Relaxed point defects in Si2N2O (Cmc21)

Each is one defect in a periodic cell, named by the atoms that it adds and removes. Nearby atoms may have rearranged, and its site needn't be the most stable one. Unless it was free, the lattice is the bulk crystal's, which may come from another functional.

Si in place of one N atom (N31O16Si33, charge -3), loosely relaxed in r2SCAN:
80
Lattice="8.885 -5.5016 0 -8.885 -5.5016 0 0 -5.5016 -9.7122" pbc="T T T"
O -0.195 -15.427 -9.152
N -2.542 -14.376 -9.199
N -1.942 -11.665 -9.16
N 6.777 -11.69 -9.239
N -2.441 -8.936 -9.172
N 2.386 -14.453 -9.063
N -6.982 -11.684 -9.098
N 1.975 -11.68 -9.034
N 2.545 -8.906 -9.049
O 4.41 -12.754 -8.654
O -4.463 -12.527 -8.577
O 0.043 -9.858 -8.622
Si 7.207 -10.213 -8.45
Si -2.884 -12.904 -8.401
Si -7.604 -10.172 -8.427
Si -1.54 -10.163 -8.393
Si -2.885 -7.443 -8.387
Si 2.847 -12.978 -8.282
Si 1.614 -10.156 -8.305
Si 2.845 -7.36 -8.28
N 6.615 -10.319 -6.886
N -2.449 -7.567 -6.76
N -2.49 -13.035 -6.733
N -1.907 -10.311 -6.729
N 2.617 -12.987 -6.594
N 1.94 -10.28 -6.624
N 2.522 -7.542 -6.615
Si 0.788 -4.583 -6.317
O -4.386 -9.396 -6.162
Si -1.209 -6.361 -6.166
O 0.038 -12.114 -6.141
Si -1.554 -11.817 -5.973
O 4.409 -9.313 -5.982
Si 6.008 -9.074 -5.998
Si -2.817 -9.031 -5.985
Si 1.622 -11.814 -5.879
Si -6.006 -9.125 -5.873
Si 2.846 -9.037 -5.854
Si 1.352 -6.6 -5.691
O 0.026 -7.549 -5.581
N -1.837 -6.115 -4.387
N -1.968 -11.657 -4.312
N -2.451 -8.89 -4.308
N 6.517 -8.906 -4.344
N 1.993 -11.685 -4.201
N 2.478 -8.928 -4.172
N -6.206 -8.927 -4.114
N 1.992 -6.229 -4.074
O 0.007 -9.927 -3.705
O 4.483 -7.186 -3.713
O -4.352 -6.994 -3.697
Si -1.586 -10.154 -3.552
Si 6.073 -7.45 -3.562
Si -2.745 -7.332 -3.612
Si -1.487 -4.669 -3.57
Si 1.58 -10.186 -3.45
O 0.089 -4.276 -3.462
Si 2.914 -7.452 -3.391
Si -5.91 -7.398 -3.442
Si 1.676 -4.665 -3.44
N -1.993 -10.329 -1.901
N -2.383 -7.557 -1.922
N 6.428 -7.607 -1.896
N -1.975 -4.839 -1.898
N 1.948 -10.314 -1.783
N -6.353 -7.528 -1.775
N 2.562 -7.574 -1.718
N 2.044 -4.812 -1.739
O 4.469 -3.803 -1.362
O 0.059 -6.592 -1.278
O -0.013 -1.156 -1.349
O -4.443 -3.923 -1.248
Si -2.834 -9.027 -1.149
Si -1.534 -6.31 -1.117
Si 7.287 -6.325 -1.13
Si -2.85 -3.596 -1.114
Si 2.866 -9.095 -0.981
Si -7.329 -6.326 -1.044
Si 1.637 -6.305 -1.005
Si 2.91 -3.532 -1.019

Si in place of one N atom (N31O16Si33, charge +2, atomic moments summing to 0.5 μB), loosely relaxed in r2SCAN:
80
Lattice="8.885 -5.5016 0 -8.885 -5.5016 0 0 -5.5016 -9.7122" pbc="T T T"
N 2.533 -14.267 -9.192
N 1.943 -11.563 -9.165
N -2.383 -14.486 -9.067
N -1.917 -11.717 -9.082
N -6.764 -11.546 -9.087
N -2.559 -8.963 -9.081
N 2.423 -8.826 -9.139
N 7.044 -11.734 -9.043
O 4.485 -12.459 -8.724
O -0.05 -9.797 -8.584
O -4.382 -12.709 -8.509
Si 2.916 -12.754 -8.435
Si 1.53 -10.08 -8.381
Si -2.9 -7.445 -8.357
Si -2.8 -12.963 -8.309
Si -1.6 -10.189 -8.333
Si 7.343 -10.242 -8.32
Si -6.942 -10.042 -8.278
Si 2.901 -7.387 -8.334
O 0.156 -15.373 -8.102
N 2.593 -12.931 -6.747
N -1.98 -10.352 -6.662
N 1.945 -10.228 -6.716
N -2.711 -7.609 -6.655
N 2.46 -7.491 -6.671
N -2.384 -13.136 -6.646
N -1.725 -4.871 -6.537
Si 0.203 -4.435 -6.31
O 0.053 -12.129 -6.228
O -4.531 -9.55 -6.183
O 4.487 -9.401 -6.23
Si -6.054 -9 -6.084
Si 1.612 -11.738 -5.966
O -0.204 -7.223 -5.955
Si -1.515 -11.833 -5.902
Si -2.968 -9.168 -5.9
Si 6.026 -9.073 -5.855
Si 2.901 -9.033 -5.945
Si -1.695 -6.564 -5.804
Si 1.283 -6.552 -5.804
N -6.523 -8.901 -4.394
N 1.952 -11.622 -4.29
N 2.543 -8.89 -4.273
N 1.926 -6.187 -4.262
N -1.857 -11.714 -4.225
N -2.547 -8.986 -4.234
N 6.365 -8.955 -4.199
N -2.055 -6.23 -4.184
O -0.063 -4.432 -3.852
O -4.494 -7.199 -3.769
O 0.009 -9.787 -3.731
O 4.497 -7.04 -3.747
Si -6.082 -7.41 -3.554
Si -1.546 -10.18 -3.48
Si 1.587 -10.119 -3.517
Si 2.927 -7.379 -3.518
Si 6.056 -7.409 -3.461
Si -1.64 -4.729 -3.454
Si 1.554 -4.665 -3.545
Si -2.946 -7.501 -3.434
N -6.384 -7.528 -1.861
N 2.529 -7.489 -1.861
N 1.92 -4.749 -1.881
N -1.927 -10.348 -1.797
N 1.968 -10.254 -1.845
N -2.522 -7.609 -1.774
N 6.453 -7.582 -1.794
N -1.94 -4.843 -1.786
O -4.424 -3.864 -1.373
O 0.004 -6.658 -1.342
O 4.434 -3.919 -1.211
O 0.077 -1.099 -1.199
Si 2.902 -8.998 -1.14
Si 1.566 -6.269 -1.119
Si -7.232 -6.249 -1.061
Si -2.86 -3.585 -1.055
Si 2.855 -3.529 -1.082
Si -2.865 -9.128 -1.031
Si -1.567 -6.362 -1.048
Si 7.374 -6.347 -1.044

Si in place of one N atom (N31O16Si33, charge +4, atomic moments summing to 0.5 μB), loosely relaxed in r2SCAN:
80
Lattice="8.885 -5.5016 0 -8.885 -5.5016 0 0 -5.5016 -9.7122" pbc="T T T"
N -1.933 -11.749 -9.167
N -2.624 -14.49 -9.121
N 1.958 -11.675 -9.091
N 7.004 -11.719 -9.109
N -2.475 -8.985 -9.137
N 2.481 -8.885 -9.103
N 2.551 -14.403 -9.023
N -6.983 -11.613 -9.025
O -0.059 -15.191 -8.758
O -4.457 -12.552 -8.565
O 4.503 -12.58 -8.629
O 0.011 -9.869 -8.644
Si 7.298 -10.176 -8.466
Si -2.896 -12.937 -8.386
Si -1.545 -10.239 -8.422
Si 1.574 -10.151 -8.373
Si -7.399 -10.074 -8.377
Si -2.828 -7.474 -8.41
Si 2.943 -12.87 -8.32
Si 2.857 -7.376 -8.34
N -2.435 -13.126 -6.717
N -1.886 -10.393 -6.739
N 1.951 -10.278 -6.692
N -2.478 -7.623 -6.725
N 2.587 -7.609 -6.659
N 2.679 -12.943 -6.589
N -1.611 -4.807 -6.631
O 0.077 -12.214 -6.184
O 4.561 -9.588 -6.118
O -4.39 -9.461 -6.111
Si 0.176 -4.024 -6.067
Si -1.514 -11.869 -5.951
Si -2.759 -9.169 -5.978
Si 3.009 -9.149 -5.997
Si 1.61 -11.75 -5.91
Si 6.093 -9.088 -5.922
O 0.034 -6.886 -5.9
Si -1.557 -6.477 -5.898
Si -5.442 -8.462 -5.476
Si 1.531 -7.197 -5.408
N 2.324 -8.703 -4.379
N -1.845 -11.71 -4.273
N -2.459 -8.983 -4.307
N 6.508 -8.94 -4.284
N -2.111 -6.22 -4.3
N 1.979 -11.532 -4.225
N -6.578 -8.827 -4.245
N 2.083 -6.167 -4.187
O -0.006 -4.559 -4.151
O -4.597 -7.445 -4.124
O 4.568 -7.189 -3.753
O -0.02 -9.744 -3.695
Si -2.935 -7.53 -3.563
Si -1.564 -10.196 -3.489
Si 1.531 -10.049 -3.451
Si 6.148 -7.444 -3.494
Si -1.623 -4.764 -3.538
Si 1.588 -4.695 -3.516
Si -6.186 -7.337 -3.402
Si 3.036 -7.345 -3.368
N -2.631 -7.597 -1.882
N -1.866 -4.863 -1.872
N -2.002 -10.348 -1.838
N 1.978 -10.224 -1.801
N 6.486 -7.618 -1.836
N 1.794 -4.762 -1.825
N -6.349 -7.472 -1.749
N 2.597 -7.518 -1.747
O -0.005 -6.77 -1.371
O 4.343 -3.96 -1.397
O 0.039 -1.068 -1.352
O -4.39 -3.918 -1.341
Si -2.978 -9.135 -1.104
Si -1.581 -6.414 -1.125
Si 7.342 -6.338 -1.087
Si -2.808 -3.617 -1.097
Si 2.807 -3.556 -1.059
Si 2.952 -9.047 -1
Si 1.535 -6.33 -1.047
Si -7.309 -6.221 -1.015

Si in place of one N atom (N31O16Si33, charge -2, atomic moments summing to 0.5 μB), loosely relaxed in r2SCAN:
80
Lattice="8.885 -5.5016 0 -8.885 -5.5016 0 0 -5.5016 -9.7122" pbc="T T T"
N -2.576 -14.401 -9.174
N 6.827 -11.707 -9.213
N -2.455 -8.947 -9.156
O -0.18 -15.416 -9.129
N 2.415 -14.43 -9.08
N -6.981 -11.675 -9.095
N -1.935 -11.682 -9.147
N 2.535 -8.898 -9.053
N 1.97 -11.67 -9.043
O 4.423 -12.713 -8.659
O -4.458 -12.519 -8.572
O 0.031 -9.854 -8.606
Si 7.216 -10.199 -8.475
Si -2.887 -12.906 -8.388
Si -1.548 -10.175 -8.383
Si -7.564 -10.144 -8.449
Si -2.883 -7.449 -8.386
Si 2.86 -12.951 -8.296
Si 1.606 -10.15 -8.31
Si 2.852 -7.358 -8.291
N 6.798 -10.354 -6.836
N -2.465 -13.069 -6.728
N -1.935 -10.329 -6.721
N -2.489 -7.583 -6.739
N 2.632 -12.966 -6.602
N 1.949 -10.27 -6.633
N 2.532 -7.53 -6.619
Si 0.871 -4.497 -6.337
O 0.046 -12.106 -6.161
O -4.431 -9.427 -6.181
O 4.446 -9.362 -6.091
Si -1.321 -6.413 -6.055
Si -1.546 -11.831 -5.967
Si -2.857 -9.069 -5.971
Si 6.047 -9.103 -5.991
Si 1.625 -11.795 -5.884
Si 2.883 -9.039 -5.877
Si -6.009 -9.059 -5.839
O -0.003 -7.479 -5.685
Si 1.363 -6.559 -5.733
N -1.947 -11.674 -4.302
N -2.481 -8.912 -4.296
N 6.493 -8.928 -4.329
N -1.856 -6.138 -4.345
N 1.983 -11.678 -4.204
N 2.507 -8.93 -4.196
N -6.21 -8.922 -4.097
N 1.968 -6.221 -4.102
O 0.005 -9.889 -3.714
O 4.48 -7.162 -3.737
O -4.364 -6.988 -3.691
Si 6.065 -7.452 -3.556
Si -2.776 -7.362 -3.576
Si -1.583 -10.165 -3.543
Si 1.58 -10.172 -3.463
Si -1.499 -4.673 -3.538
O 0.077 -4.283 -3.491
Si -5.923 -7.383 -3.432
Si 2.911 -7.442 -3.417
Si 1.666 -4.663 -3.43
N -1.992 -10.339 -1.888
N -2.4 -7.574 -1.897
N 6.42 -7.614 -1.888
N -1.974 -4.849 -1.877
N 1.945 -10.305 -1.793
N -6.355 -7.523 -1.768
N 2.559 -7.563 -1.743
N 2.023 -4.809 -1.74
O 4.454 -3.825 -1.362
O -0.008 -1.156 -1.354
O 0.052 -6.614 -1.283
O -4.443 -3.926 -1.262
Si -2.854 -9.05 -1.139
Si -1.536 -6.326 -1.103
Si 7.294 -6.34 -1.129
Si -2.856 -3.602 -1.104
Si 2.871 -9.084 -1.007
Si -7.33 -6.313 -1.048
Si 1.627 -6.309 -1.013
Si 2.898 -3.533 -1.02

Si in place of one N atom (N31O16Si33, charge -4, atomic moments summing to 0.5 μB), loosely relaxed in r2SCAN:
80
Lattice="8.885 -5.5016 0 -8.885 -5.5016 0 0 -5.5016 -9.7122" pbc="T T T"
O -0.018 -15.438 -9.517
N 2.511 -14.387 -9.172
N -6.842 -11.624 -9.179
N -2.454 -14.466 -9.079
N -1.921 -11.711 -9.077
N 2.016 -11.654 -9.088
N 7.003 -11.724 -9.107
N -2.473 -8.954 -9.089
N 2.516 -8.877 -9.094
O 4.489 -12.633 -8.638
Si -7.533 -10.082 -8.568
O 0.028 -9.871 -8.61
O -4.406 -12.612 -8.506
Si -2.827 -12.99 -8.317
Si 2.918 -12.947 -8.331
Si -1.55 -10.192 -8.333
Si 7.514 -10.2 -8.265
Si 1.617 -10.146 -8.348
Si -2.821 -7.404 -8.316
Si 2.867 -7.334 -8.323
N -2.422 -13.131 -6.655
N 2.607 -13.053 -6.667
N 6.376 -10.542 -6.724
N -1.896 -10.365 -6.665
N 1.959 -10.282 -6.674
N -2.408 -7.614 -6.689
N 2.38 -7.47 -6.701
Si 0.279 -4.455 -6.648
O 0.071 -12.109 -6.11
O -4.341 -9.367 -6.078
O 4.336 -9.089 -6.066
Si -6.027 -9.323 -6.013
Si -1.523 -11.879 -5.916
Si 1.673 -11.843 -5.941
Si 5.94 -9.154 -5.924
Si -2.784 -9.071 -5.915
Si 2.758 -8.946 -5.929
Si -1.448 -6.298 -5.942
Si 1.287 -6.324 -5.875
O -0.066 -7.301 -5.726
N -1.941 -11.716 -4.253
N 2.057 -11.667 -4.272
N 2.424 -8.871 -4.251
N 6.378 -8.962 -4.236
N -6.343 -8.934 -4.237
N -2.408 -8.941 -4.232
N -1.905 -6.17 -4.205
N 1.89 -6.164 -4.181
O 0.028 -9.968 -3.7
O -4.364 -7.128 -3.693
O 4.445 -7.109 -3.692
Si -1.558 -10.214 -3.486
Si 1.62 -10.184 -3.515
Si -5.946 -7.452 -3.522
Si 6.027 -7.453 -3.482
Si -2.779 -7.43 -3.485
Si 2.841 -7.375 -3.496
Si -1.556 -4.681 -3.469
Si 1.599 -4.633 -3.475
O 0.012 -4.26 -3.464
N 2.046 -10.313 -1.875
N -1.969 -10.366 -1.839
N -6.328 -7.55 -1.838
N -2.413 -7.603 -1.804
N 6.458 -7.583 -1.817
N 2.519 -7.541 -1.822
N -1.97 -4.849 -1.788
N 2.026 -4.798 -1.79
O 0.065 -1.191 -1.408
O 0.047 -6.592 -1.262
O -4.404 -3.851 -1.334
O 4.494 -3.861 -1.274
Si 2.904 -9.045 -1.088
Si -7.26 -6.299 -1.097
Si 2.919 -3.536 -1.05
Si -2.798 -9.101 -1.018
Si -1.544 -6.339 -1.038
Si 1.632 -6.295 -1.044
Si 7.397 -6.321 -1.036
Si -2.83 -3.57 -1.045

O in place of one N atom (N63O33Si64, charge +1), relaxed in r2SCAN:
160
Lattice="-8.885 0 9.7122 8.885 0 9.7122 -8.885 11.0032 0" pbc="T T T"
N -6.39 7.57 0.612
O 0.006 1.171 1.254
Si -1.598 0.836 1.385
Si -2.876 3.587 1.367
N -1.987 0.691 3.047
O 1.994 0.671 3.024
N -2.514 3.44 3.042
N -6.951 6.194 3.046
N -6.38 8.951 3.036
O -4.446 7.112 3.547
O -8.878 9.977 3.511
O -4.464 1.609 3.557
Si -2.898 1.939 3.804
Si -1.588 4.677 3.798
Si -6.013 7.418 3.8
Si -2.869 7.43 3.796
Si -7.319 10.119 3.822
Si -10.484 10.198 3.797
N -6.397 2.076 5.476
N -2.512 2.073 5.474
N 2.477 2.067 5.455
N -6.947 4.829 5.472
N -1.95 4.822 5.472
N -6.401 7.586 5.465
N -2.505 7.572 5.471
N -10.823 10.319 5.471
N -6.923 10.344 5.451
O -0.007 1.148 5.96
O -4.449 3.91 5.984
O -8.892 6.66 5.976
O -0.005 6.658 5.977
O -4.439 9.415 5.975
Si -1.586 0.833 6.224
Si 1.556 0.834 6.24
Si -6.021 3.586 6.226
Si -2.878 3.585 6.231
Si -10.464 6.329 6.226
Si -7.323 6.335 6.228
Si -1.577 6.332 6.226
Si -11.758 9.077 6.225
Si -6.002 9.082 6.23
Si -2.866 9.083 6.225
N -6.951 0.685 7.906
N -1.941 0.687 7.896
N 1.942 0.683 7.897
N -6.386 3.435 7.905
N -2.506 3.437 7.903
N 2.487 3.431 7.893
N -10.831 6.184 7.898
N -6.947 6.187 7.9
N -1.947 6.187 7.899
N 1.941 6.182 7.897
N -11.387 8.936 7.897
N -6.388 8.939 7.893
N -2.5 8.941 7.9
O -4.442 1.594 8.41
O 4.441 1.6 8.407
O -8.891 4.346 8.407
O -0.007 4.349 8.406
O -13.328 7.1 8.408
O -4.446 7.107 8.404
O -8.885 9.853 8.4
Si -6.009 1.923 8.641
Si 6.014 1.926 8.649
Si -10.458 10.175 8.648
Si -2.868 1.925 8.653
Si 2.87 1.926 8.658
Si -10.463 4.674 8.652
Si -7.322 4.676 8.65
Si -1.578 4.677 8.654
Si 1.563 4.674 8.655
Si -11.756 7.425 8.652
Si -6.017 7.426 8.654
Si -2.873 7.428 8.652
Si -7.316 10.174 8.657
Si -1.577 10.18 8.655
N -6.375 2.063 10.337
N -2.505 2.069 10.328
N 2.496 2.07 10.327
N 6.397 2.078 10.321
N -10.832 4.824 10.325
N -6.952 4.82 10.327
N -1.948 4.821 10.328
N 1.938 4.823 10.326
N -11.388 7.572 10.326
N -6.386 7.574 10.327
N -2.5 7.573 10.324
N -15.831 10.324 10.344
N -10.828 10.322 10.321
N -6.94 10.323 10.325
N -1.933 10.33 10.334
O -0.002 1.155 10.83
O -4.449 3.902 10.849
O 4.436 3.903 10.831
O -8.887 6.658 10.838
O -0.004 6.662 10.837
O -13.328 9.414 10.839
O -4.437 9.411 10.843
Si -7.319 0.834 11.025
Si -1.572 0.827 11.075
Si 1.569 0.83 11.083
Si -6.019 3.594 11.071
Si -2.87 3.579 11.08
Si 2.864 3.581 11.082
Si -10.46 6.333 11.081
Si -7.317 6.338 11.082
Si -1.577 6.332 11.082
Si 1.564 6.329 11.082
Si -14.889 9.067 11.067
Si -11.748 9.082 11.079
Si -6.011 9.084 11.085
Si -2.865 9.081 11.08
N -1.944 0.679 12.749
N -6.424 3.408 12.742
N 1.931 0.686 12.757
N -2.517 3.43 12.759
N 2.487 3.44 12.754
N -10.832 6.188 12.755
N -6.936 6.175 12.755
N -1.949 6.183 12.754
N -11.387 8.938 12.753
N -6.385 8.936 12.757
N -2.475 8.933 12.752
O -4.454 1.558 13.24
O -8.898 4.342 13.26
O -0.011 4.35 13.264
O -4.441 7.106 13.261
O -8.886 9.846 13.264
Si -2.863 1.913 13.502
Si 2.85 1.93 13.512
Si -5.974 1.976 13.534
Si -7.336 4.681 13.513
Si -1.582 4.674 13.51
Si 1.56 4.677 13.511
Si -6.013 7.427 13.511
Si -2.869 7.425 13.51
Si -10.455 10.173 13.508
Si -7.315 10.177 13.511
N -2.517 2.061 15.177
N -6.953 4.821 15.181
N -1.954 4.819 15.182
N -6.386 7.572 15.185
N -2.503 7.57 15.182
N -10.827 10.321 15.18
N -6.948 10.324 15.188
O -0.008 1.161 15.696
O -4.456 3.886 15.674
O -4.443 9.412 15.691
Si -1.578 0.827 15.936
Si 1.563 0.832 15.936
Si -6.027 3.59 15.942
Si -2.878 3.576 15.932
Si -7.32 6.338 15.938
Si -6.014 9.085 15.936
N -1.944 0.685 17.611
N -2.507 3.436 17.605
N -6.384 8.938 17.615
O -8.886 9.855 18.138
Si -6.014 7.42 18.36
Si -7.314 10.172 18.359

N in place of one O atom (N65O31Si64, charge -1), relaxed in r2SCAN:
160
Lattice="-8.885 0 9.7122 8.885 0 9.7122 -8.885 11.0032 0" pbc="T T T"
N -6.379 7.571 0.616
Si -1.518 0.875 1.346
Si -2.897 3.566 1.368
N -1.964 0.677 3.038
N 1.964 0.677 3.039
N -2.516 3.437 3.045
N -6.941 6.187 3.043
N -6.385 8.936 3.043
O -4.453 1.608 3.562
O -4.44 7.103 3.556
O -8.885 9.843 3.572
Si -2.87 1.913 3.787
Si -1.576 4.667 3.79
Si -6.015 7.432 3.794
Si -2.866 7.424 3.796
Si -10.458 10.19 3.785
Si -7.312 10.191 3.786
N -6.396 2.075 5.471
N -2.502 2.069 5.47
N 2.501 2.069 5.47
N -6.94 4.82 5.472
N -1.946 4.82 5.467
N -6.383 7.569 5.47
N -2.495 7.573 5.469
N -10.83 10.321 5.471
N -6.94 10.321 5.471
O 0 1.156 5.976
O -4.444 3.906 5.983
O -8.885 6.654 5.983
O 0 6.651 5.98
O -4.439 9.401 5.985
Si -1.572 0.828 6.218
Si 1.572 0.828 6.219
Si -6.016 3.577 6.233
Si -2.87 3.577 6.221
Si -10.459 6.33 6.227
Si -7.31 6.33 6.227
Si -1.574 6.329 6.222
Si -11.754 9.083 6.222
Si -6.015 9.083 6.222
Si -2.864 9.082 6.233
N -6.913 0.683 7.898
N -1.928 0.683 7.899
N 1.928 0.684 7.899
N -6.379 3.43 7.905
N -2.491 3.439 7.895
N 2.492 3.44 7.895
N -10.832 6.181 7.898
N -6.937 6.181 7.899
N -1.944 6.188 7.896
N 1.944 6.189 7.897
N -11.383 8.935 7.897
N -6.387 8.936 7.898
N -2.489 8.94 7.901
O -4.418 1.601 8.36
O 4.417 1.601 8.36
O -8.885 4.365 8.396
O 0 4.357 8.399
O -13.329 7.107 8.407
O -4.441 7.107 8.407
O -8.885 9.839 8.412
Si -2.859 1.927 8.645
Si 2.858 1.927 8.645
Si -5.987 1.917 8.668
Si 5.986 1.916 8.668
Si -10.459 4.665 8.657
Si -7.311 4.665 8.657
Si -1.571 4.681 8.65
Si 1.571 4.681 8.651
Si -11.755 7.423 8.653
Si -6.015 7.424 8.653
Si -2.866 7.436 8.653
Si -10.456 10.175 8.652
Si -7.314 10.175 8.653
Si -1.567 10.194 8.677
N -6.263 2.048 10.345
N 6.262 2.048 10.345
N -2.496 2.076 10.323
N 2.496 2.076 10.323
N -10.839 4.808 10.326
N -6.932 4.808 10.326
N -1.927 4.824 10.325
N 1.927 4.824 10.326
N -11.376 7.568 10.324
N -6.394 7.569 10.324
N -2.506 7.571 10.328
N -15.803 10.328 10.331
N -10.827 10.324 10.326
N -6.943 10.324 10.327
N -1.967 10.329 10.33
N -8.885 1.318 10.72
O 0 1.153 10.837
O -8.885 6.638 10.835
O 0 6.668 10.842
O -13.316 9.395 10.842
O -4.453 9.395 10.842
O -4.42 3.956 10.85
O 4.421 3.956 10.851
Si -1.574 0.832 11.08
Si 1.574 0.832 11.08
Si -7.367 0.875 11.058
Si -5.988 3.567 11.08
Si -2.861 3.589 11.081
Si 2.861 3.59 11.081
Si -10.46 6.315 11.076
Si -7.31 6.315 11.077
Si -1.573 6.339 11.08
Si 1.573 6.339 11.081
Si -14.899 9.096 11.079
Si -11.748 9.076 11.082
Si -6.021 9.077 11.082
Si -2.87 9.096 11.079
N -1.942 0.684 12.753
N 1.942 0.684 12.754
N -6.369 3.437 12.757
N -2.486 3.433 12.753
N 2.487 3.434 12.754
N -10.828 6.183 12.752
N -6.942 6.183 12.752
N -1.945 6.186 12.754
N -11.377 8.935 12.755
N -6.392 8.936 12.755
N -2.499 8.935 12.755
O -4.432 1.608 13.275
O -8.885 4.356 13.272
O 0 4.358 13.271
O -4.445 7.103 13.268
O -8.885 9.854 13.267
Si -6.016 1.914 13.5
Si -2.864 1.927 13.513
Si 2.864 1.928 13.513
Si -7.309 4.667 13.503
Si -1.574 4.679 13.511
Si 1.573 4.679 13.512
Si -6.019 7.424 13.509
Si -2.87 7.432 13.505
Si -10.458 10.179 13.514
Si -7.312 10.179 13.514
N -2.49 2.074 15.183
N -6.939 4.821 15.179
N -1.945 4.82 15.184
N -6.39 7.573 15.181
N -2.501 7.569 15.182
N -10.831 10.325 15.184
N -6.939 10.326 15.184
O 0 1.15 15.709
O -4.441 3.906 15.695
O -4.445 9.401 15.697
Si -6.015 3.578 15.933
Si -2.869 3.577 15.945
Si -7.311 6.329 15.935
Si -6.02 9.083 15.945
Si -1.576 0.83 15.952
Si 1.576 0.83 15.952
N -1.972 0.683 17.61
N -2.506 3.429 17.617
N -6.395 8.94 17.613
O -8.885 9.863 18.099
Si -6.018 7.436 18.365
Si -7.318 10.194 18.389
